Relaxed point defects in TbYSb2 (R-3m)

Each is one defect in a periodic cell, named by the atoms that it adds and removes. Nearby atoms may have rearranged, and its site needn't be the most stable one. Unless it was free, the lattice is the bulk crystal's, which may come from another functional.

One interstitial H atom (HSb6Tb3Y3), relaxed in r2SCAN+rVV10 with the lattice free:
13
Lattice="0 2.544 -7.1465 0 -7.5771 0.0194 -6.5981 -18.9427 0.0486" pbc="T T T"
Sb -4.392 -14.989 -5.379
Sb -0.018 0.165 -5.418
Sb -2.205 -11.148 -5.304
Y -6.547 -21.307 -3.571
Y -4.462 -17.518 -3.58
Y -2.205 -6.154 -3.607
Sb -2.205 -8.738 -1.893
Sb -4.392 -12.47 -1.801
Sb -0.018 -4.893 -1.82
Tb -4.381 -15.002 -0.016
Tb -2.205 -11.215 -0.026
H -2.205 -7.422 -0.036
Tb -0.029 -7.425 -0.036
